Relaxed crystal structures

WRe4C3 (P-6m2), relaxed in r2SCAN:
{"group": "P-6m2", "cell": {"a": 2.859, "c": 12.701}, "sites": [["W", "1c", "1/3", "2/3", 0], ["Re", "2h", "1/3", "2/3", 0.2222], ["Re", "2i", "2/3", "1/3", 0.3903], ["C", "2i", "2/3", "1/3", 0.1139], ["C", "1d", "1/3", "2/3", 0.5]]}

Re35Cu (P-6m2), no spin, relaxed in r2SCAN:
{"group": "P-6m2", "cell": {"a": 8.268, "c": 8.888}, "sites": [["Cu", "1a", 0, 0, 0], ["Re", "1c", "1/3", "2/3", 0], ["Re", "1e", "2/3", "1/3", 0], ["Re", "6l", 0.3302, -0.0029, 0], ["Re", "1b", 0, 0, 0.5], ["Re", "1d", "1/3", "2/3", 0.5], ["Re", "1f", "2/3", "1/3", 0.5], ["Re", "6m", 0.332, -0.0006, 0.5], ["Re", "6n", 0.1104, 0.8896, 0.2484], ["Re", "6n", 0.4448, 0.5552, 0.2505], ["Re", "6n", 0.7773, 0.2227, 0.2497]]}

TaRe4C3 (P-6m2), relaxed in r2SCAN:
{"group": "P-6m2", "cell": {"a": 2.873, "c": 12.853}, "sites": [["Ta", "1c", "1/3", "2/3", 0], ["Re", "2h", "1/3", "2/3", 0.2239], ["Re", "2i", "2/3", "1/3", 0.3914], ["C", "2i", "2/3", "1/3", 0.1212], ["C", "1d", "1/3", "2/3", 0.5]]}

VRe4C3 (P-6m2), relaxed in r2SCAN:
{"group": "P-6m2", "cell": {"a": 2.831, "c": 12.604}, "sites": [["V", "1c", "1/3", "2/3", 0], ["Re", "2h", "1/3", "2/3", 0.2165], ["Re", "2i", "2/3", "1/3", 0.3887], ["C", "2i", "2/3", "1/3", 0.1102], ["C", "1d", "1/3", "2/3", 0.5]]}

WRe4C3 (P-6m2), relaxed in PBEsol:
{"group": "P-6m2", "cell": {"a": 2.847, "c": 12.672}, "sites": [["W", "1c", "1/3", "2/3", 0], ["Re", "2h", "1/3", "2/3", 0.222], ["Re", "2i", "2/3", "1/3", 0.3904], ["C", "2i", "2/3", "1/3", 0.1139], ["C", "1d", "1/3", "2/3", 0.5]]}

Ti4C3N (Pm-3m), relaxed in PBEsol:
{"group": "Pm-3m", "cell": {"a": 4.269}, "sites": [["Ti", "1a", 0, 0, 0], ["Ti", "3c", 0, 0.5, 0.5], ["N", "1b", 0.5, 0.5, 0.5], ["C", "3d", 0.5, 0, 0]]}

WRe4C3 (P-6m2), relaxed in r2SCAN:
{"group": "P-6m2", "cell": {"a": 2.86, "c": 25.387}, "sites": [["W", "2h", "1/3", "2/3", 0.0563], ["Re", "2h", "1/3", "2/3", 0.1673], ["Re", "2i", "2/3", "1/3", 0.2515], ["Re", "2i", "2/3", "1/3", 0.3612], ["Re", "2h", "1/3", "2/3", 0.4452], ["C", "1e", "2/3", "1/3", 0], ["C", "2i", "2/3", "1/3", 0.1134], ["C", "2h", "1/3", "2/3", 0.3065], ["C", "1f", "2/3", "1/3", 0.5]]}

WRe4C3 (P63/mmc), relaxed in r2SCAN:
{"group": "P6_3/mmc", "cell": {"a": 2.856, "c": 25.497}, "sites": [["W", "2a", 0, 0, 0], ["Re", "4e", 0, 0, 0.1112], ["Re", "4f", "1/3", "2/3", 0.1953], ["C", "4f", "1/3", "2/3", 0.0582], ["C", "2b", 0, 0, 0.25]]}
